Relaxed structures from a DFT study of WOF3 adsorbed on Si-terminated tetragonal WSi2(112)

They can include metastable forms and reference structures, such as a clean host or a free molecule. Learned potentials proposed many of the starting structures, and made any amorphous part.

A slab (F3OSi60W25), relaxed in rev-vdW-DF2 with the first 48 atoms held:
89
Lattice="12.8777 0 0 -3.2607 9.6582 0 0 0 25" pbc="T T F"
Si 3.079 3.092 6
Si 9.518 3.092 6
Si -0.154 6.311 6
Si 6.285 6.311 6
Si 3.051 9.531 6
Si 9.49 9.531 6
Si 5.51 2.3 6.67
Si 11.949 2.3 6.67
Si 2.276 5.519 6.67
Si 8.715 5.519 6.67
Si -0.957 8.739 6.67
Si 5.482 8.739 6.67
W 1.479 1.485 7.322
W 7.918 1.485 7.322
W 4.685 4.705 7.322
W 11.124 4.705 7.322
W 1.451 7.924 7.322
W 7.89 7.924 7.322
Si 3.887 0.671 7.973
Si 10.326 0.671 7.973
Si 0.654 3.89 7.973
Si 7.093 3.89 7.973
Si 3.86 7.109 7.973
Si 10.299 7.109 7.973
Si 3.085 3.098 8.643
Si 9.524 3.098 8.643
Si -0.148 6.317 8.643
Si 6.29 6.317 8.643
Si 3.057 9.537 8.643
Si 9.496 9.537 8.643
W 5.493 2.283 9.294
W 11.932 2.283 9.294
W 2.26 5.503 9.294
W 8.699 5.503 9.294
W -0.973 8.722 9.294
W 5.465 8.722 9.294
Si 1.462 1.468 9.946
Si 7.901 1.468 9.946
Si 4.668 4.688 9.946
Si 11.107 4.688 9.946
Si 1.435 7.907 9.946
Si 7.874 7.907 9.946
Si 3.893 0.676 10.616
Si 10.332 0.676 10.616
Si 0.66 3.896 10.616
Si 7.099 3.896 10.616
Si 3.866 7.115 10.616
Si 10.304 7.115 10.616
W 3.073 3.102 11.271
W 9.51 3.09 11.274
W -0.159 6.309 11.271
W 6.277 6.314 11.291
W 3.057 9.508 11.326
W 9.493 9.519 11.265
Si 5.516 2.293 11.879
Si 11.945 2.302 11.864
Si 2.254 5.518 11.871
Si 8.711 5.508 11.882
Si -0.966 8.733 11.876
Si 5.456 8.746 11.903
Si 7.927 7.904 12.65
Si 4.659 4.689 12.737
Si 11.11 4.666 12.749
Si 1.43 7.904 12.747
Si 1.453 1.443 12.753
Si 7.906 1.447 12.803
W 3.907 0.715 13.163
W 10.381 0.698 13.15
W 0.673 3.911 13.158
W 7.122 3.925 13.177
W 10.329 7.143 13.189
W 3.874 7.118 13.335
Si 9.527 3.015 13.893
Si 3.056 3.065 13.86
Si 6.327 6.24 13.893
Si -0.138 6.276 13.875
Si 9.494 9.482 13.892
Si 2.978 9.627 13.995
Si -0.726 2.208 14.347
Si 5.466 2.455 14.383
Si 8.983 5.37 14.388
Si -0.779 8.689 14.383
Si 2.331 5.403 14.487
Si 6.011 8.565 14.455
W 3.721 7.888 15.762
O 5.382 8.697 16.036
F 2.143 5.225 16.088
F 1.938 8.068 16.354
F 4.038 6.7 17.212

A slab (F3OSi60W25), relaxed in rev-vdW-DF2 with the first 48 atoms held:
89
Lattice="12.8777 0 0 -3.2607 9.6582 0 0 0 25" pbc="T T F"
Si 3.079 3.092 6
Si 9.518 3.092 6
Si -0.154 6.311 6
Si 6.285 6.311 6
Si 3.051 9.531 6
Si 9.49 9.531 6
Si 5.51 2.3 6.67
Si 11.949 2.3 6.67
Si 2.276 5.519 6.67
Si 8.715 5.519 6.67
Si -0.957 8.739 6.67
Si 5.482 8.739 6.67
W 1.479 1.485 7.322
W 7.918 1.485 7.322
W 4.685 4.705 7.322
W 11.124 4.705 7.322
W 1.451 7.924 7.322
W 7.89 7.924 7.322
Si 3.887 0.671 7.973
Si 10.326 0.671 7.973
Si 0.654 3.89 7.973
Si 7.093 3.89 7.973
Si 3.86 7.109 7.973
Si 10.299 7.109 7.973
Si 3.085 3.098 8.643
Si 9.524 3.098 8.643
Si -0.148 6.317 8.643
Si 6.29 6.317 8.643
Si 3.057 9.537 8.643
Si 9.496 9.537 8.643
W 5.493 2.283 9.294
W 11.932 2.283 9.294
W 2.26 5.503 9.294
W 8.699 5.503 9.294
W -0.973 8.722 9.294
W 5.465 8.722 9.294
Si 1.462 1.468 9.946
Si 7.901 1.468 9.946
Si 4.668 4.688 9.946
Si 11.107 4.688 9.946
Si 1.435 7.907 9.946
Si 7.874 7.907 9.946
Si 3.893 0.676 10.616
Si 10.332 0.676 10.616
Si 0.66 3.896 10.616
Si 7.099 3.896 10.616
Si 3.866 7.115 10.616
Si 10.304 7.115 10.616
W 3.083 3.092 11.274
W 9.495 3.091 11.327
W -0.154 6.303 11.275
W 6.285 6.303 11.291
W 3.046 9.532 11.268
W 9.487 9.532 11.265
Si 5.503 2.284 11.874
Si 11.939 2.308 11.881
Si 2.277 5.512 11.876
Si 8.723 5.489 11.902
Si -0.956 8.736 11.864
Si 5.469 8.733 11.879
Si 7.87 7.948 12.643
Si 1.453 1.456 12.726
Si 7.887 1.475 12.743
Si 1.418 7.902 12.746
Si 4.652 4.692 12.778
Si 11.084 4.691 12.81
W 3.903 0.688 13.157
W 10.375 0.684 13.166
W 0.686 3.921 13.172
W 3.892 7.147 13.189
W 10.33 7.165 13.156
W 7.104 3.906 13.328
Si 3.014 3.095 13.865
Si -0.203 6.301 13.89
Si 6.219 6.358 13.892
Si 9.473 9.502 13.887
Si 2.991 9.564 13.872
Si 9.624 3.014 14.002
Si -0.74 2.228 14.384
Si 2.193 5.716 14.385
Si -0.935 8.824 14.354
Si 5.357 9.007 14.38
Si 5.303 2.452 14.483
Si 8.542 6.03 14.456
W 7.866 3.737 15.757
O 8.669 5.402 16.036
F 5.175 2.218 16.083
F 8.031 1.949 16.338
F 6.692 4.058 17.218

A slab (F3OSi60W25), relaxed in rev-vdW-DF2 with the first 48 atoms held:
89
Lattice="12.8777 0 0 -3.2607 9.6582 0 0 0 25" pbc="T T F"
Si 3.079 3.092 6
Si 9.518 3.092 6
Si -0.154 6.311 6
Si 6.285 6.311 6
Si 3.051 9.531 6
Si 9.49 9.531 6
Si 5.51 2.3 6.67
Si 11.949 2.3 6.67
Si 2.276 5.519 6.67
Si 8.715 5.519 6.67
Si -0.957 8.739 6.67
Si 5.482 8.739 6.67
W 1.479 1.485 7.322
W 7.918 1.485 7.322
W 4.685 4.705 7.322
W 11.124 4.705 7.322
W 1.451 7.924 7.322
W 7.89 7.924 7.322
Si 3.887 0.671 7.973
Si 10.326 0.671 7.973
Si 0.654 3.89 7.973
Si 7.093 3.89 7.973
Si 3.86 7.109 7.973
Si 10.299 7.109 7.973
Si 3.085 3.098 8.643
Si 9.524 3.098 8.643
Si -0.148 6.317 8.643
Si 6.29 6.317 8.643
Si 3.057 9.537 8.643
Si 9.496 9.537 8.643
W 5.493 2.283 9.294
W 11.932 2.283 9.294
W 2.26 5.503 9.294
W 8.699 5.503 9.294
W -0.973 8.722 9.294
W 5.465 8.722 9.294
Si 1.462 1.468 9.946
Si 7.901 1.468 9.946
Si 4.668 4.688 9.946
Si 11.107 4.688 9.946
Si 1.435 7.907 9.946
Si 7.874 7.907 9.946
Si 3.893 0.676 10.616
Si 10.332 0.676 10.616
Si 0.66 3.896 10.616
Si 7.099 3.896 10.616
Si 3.866 7.115 10.616
Si 10.304 7.115 10.616
W 3.082 3.089 11.285
W 9.507 3.09 11.293
W -0.154 6.309 11.277
W 6.279 6.313 11.259
W 3.046 9.526 11.266
W 9.492 9.532 11.268
Si 5.521 2.291 11.867
Si 11.939 2.306 11.879
Si 2.279 5.511 11.878
Si 8.711 5.513 11.939
Si -0.957 8.735 11.877
Si 5.48 8.731 11.871
Si 7.878 7.916 12.71
Si 1.451 1.458 12.75
Si 7.879 1.457 12.757
Si 4.665 4.687 12.776
Si 11.092 4.694 12.8
Si 1.423 7.909 12.752
W 3.92 0.702 13.19
W 10.366 0.681 13.172
W 0.685 3.919 13.185
W 7.131 3.904 13.173
W 3.898 7.14 13.18
W 10.327 7.148 13.177
Si 3.026 3.092 13.895
Si 9.552 3.062 13.908
Si -0.201 6.303 13.899
Si 6.249 6.317 13.87
Si 9.467 9.502 13.888
Si 2.994 9.553 13.887
Si 12.047 2.292 14.385
Si 2.206 5.71 14.379
Si -0.958 8.841 14.361
Si 5.369 8.971 14.365
Si 5.38 2.601 14.453
Si 8.573 5.762 14.511
W 7.615 3.729 15.912
O 5.871 2.82 16.017
F 8.291 1.965 16.186
F 6.695 5.12 16.789
F 9.101 4.185 17.019

A slab (F3OSi60W25), relaxed in rev-vdW-DF2 with the first 48 atoms held:
89
Lattice="12.8777 0 0 -3.2607 9.6582 0 0 0 25" pbc="T T F"
Si 3.079 3.092 6
Si 9.518 3.092 6
Si -0.154 6.311 6
Si 6.285 6.311 6
Si 3.051 9.531 6
Si 9.49 9.531 6
Si 5.51 2.3 6.67
Si 11.949 2.3 6.67
Si 2.276 5.519 6.67
Si 8.715 5.519 6.67
Si -0.957 8.739 6.67
Si 5.482 8.739 6.67
W 1.479 1.485 7.322
W 7.918 1.485 7.322
W 4.685 4.705 7.322
W 11.124 4.705 7.322
W 1.451 7.924 7.322
W 7.89 7.924 7.322
Si 3.887 0.671 7.973
Si 10.326 0.671 7.973
Si 0.654 3.89 7.973
Si 7.093 3.89 7.973
Si 3.86 7.109 7.973
Si 10.299 7.109 7.973
Si 3.085 3.098 8.643
Si 9.524 3.098 8.643
Si -0.148 6.317 8.643
Si 6.29 6.317 8.643
Si 3.057 9.537 8.643
Si 9.496 9.537 8.643
W 5.493 2.283 9.294
W 11.932 2.283 9.294
W 2.26 5.503 9.294
W 8.699 5.503 9.294
W -0.973 8.722 9.294
W 5.465 8.722 9.294
Si 1.462 1.468 9.946
Si 7.901 1.468 9.946
Si 4.668 4.688 9.946
Si 11.107 4.688 9.946
Si 1.435 7.907 9.946
Si 7.874 7.907 9.946
Si 3.893 0.676 10.616
Si 10.332 0.676 10.616
Si 0.66 3.896 10.616
Si 7.099 3.896 10.616
Si 3.866 7.115 10.616
Si 10.304 7.115 10.616
W 3.076 3.087 11.277
W 9.517 3.096 11.273
W -0.159 6.309 11.269
W 6.285 6.306 11.276
W 3.052 9.524 11.267
W 9.486 9.52 11.259
Si 5.505 2.296 11.884
Si 11.945 2.293 11.867
Si 2.274 5.517 11.873
Si 8.71 5.518 11.923
Si -0.978 8.739 11.899
Si 5.472 8.739 11.876
Si 11.105 4.666 12.745
Si 1.461 7.917 12.715
Si 7.879 7.899 12.707
Si 1.465 1.414 12.78
Si 7.893 1.438 12.757
Si 4.679 4.666 12.756
W 3.919 0.692 13.189
W 10.363 0.701 13.173
W 0.687 3.923 13.173
W 7.127 3.915 13.182
W 3.886 7.141 13.181
W 10.328 7.163 13.234
Si -0.101 6.254 13.846
Si 3.073 3.007 13.897
Si 9.519 2.99 13.875
Si 6.304 6.237 13.904
Si 3.056 9.469 13.899
Si 9.437 9.458 13.999
Si -0.618 2.159 14.336
Si 5.728 2.197 14.368
Si 2.553 5.372 14.362
Si 5.771 8.58 14.365
Si 9.097 5.249 14.486
Si -0.635 8.559 14.507
F 9.166 9.055 15.778
W 10.095 7.149 15.895
O -1.188 8.222 16.08
F -1.808 5.795 16.762
F 8.5 6.972 16.881

A slab (F3OSi60W25), relaxed in rev-vdW-DF2 with the first 48 atoms held:
89
Lattice="12.8777 0 0 -3.2607 9.6582 0 0 0 25" pbc="T T F"
Si 3.079 3.092 6
Si 9.518 3.092 6
Si -0.154 6.311 6
Si 6.285 6.311 6
Si 3.051 9.531 6
Si 9.49 9.531 6
Si 5.51 2.3 6.67
Si 11.949 2.3 6.67
Si 2.276 5.519 6.67
Si 8.715 5.519 6.67
Si -0.957 8.739 6.67
Si 5.482 8.739 6.67
W 1.479 1.485 7.322
W 7.918 1.485 7.322
W 4.685 4.705 7.322
W 11.124 4.705 7.322
W 1.451 7.924 7.322
W 7.89 7.924 7.322
Si 3.887 0.671 7.973
Si 10.326 0.671 7.973
Si 0.654 3.89 7.973
Si 7.093 3.89 7.973
Si 3.86 7.109 7.973
Si 10.299 7.109 7.973
Si 3.085 3.098 8.643
Si 9.524 3.098 8.643
Si -0.148 6.317 8.643
Si 6.29 6.317 8.643
Si 3.057 9.537 8.643
Si 9.496 9.537 8.643
W 5.493 2.283 9.294
W 11.932 2.283 9.294
W 2.26 5.503 9.294
W 8.699 5.503 9.294
W -0.973 8.722 9.294
W 5.465 8.722 9.294
Si 1.462 1.468 9.946
Si 7.901 1.468 9.946
Si 4.668 4.688 9.946
Si 11.107 4.688 9.946
Si 1.435 7.907 9.946
Si 7.874 7.907 9.946
Si 3.893 0.676 10.616
Si 10.332 0.676 10.616
Si 0.66 3.896 10.616
Si 7.099 3.896 10.616
Si 3.866 7.115 10.616
Si 10.304 7.115 10.616
W 3.078 3.102 11.286
W 9.51 3.087 11.276
W -0.155 6.306 11.278
W 6.268 6.315 11.302
W 3.056 9.507 11.279
W 9.491 9.521 11.271
Si 5.51 2.289 11.889
Si 11.942 2.296 11.869
Si 2.256 5.519 11.864
Si 8.711 5.506 11.887
Si -0.962 8.733 11.886
Si 5.468 8.753 11.874
Si 4.676 4.656 12.742
Si 11.101 4.664 12.745
Si 7.923 7.917 12.668
Si 1.458 1.441 12.762
Si 7.917 1.45 12.76
Si 1.415 7.883 12.771
W 3.921 0.695 13.176
W 10.372 0.703 13.173
W 0.658 3.911 13.159
W 7.125 3.917 13.189
W 10.321 7.142 13.185
W 3.889 7.145 13.36
Si 3.093 3.016 13.89
Si 9.521 3.017 13.901
Si 6.362 6.248 13.877
Si -0.164 6.269 13.894
Si 3.051 9.543 13.855
Si 9.499 9.486 13.898
Si -0.734 2.219 14.358
Si 5.709 2.226 14.428
Si 2.388 5.275 14.425
Si 9.01 5.366 14.403
Si 5.919 8.582 14.427
Si -0.765 8.669 14.409
W 3.761 7.028 15.885
O 2.513 5.654 16.096
F 5.42 8.515 16.109
F 5.194 5.996 16.512
F 2.765 8.459 16.564
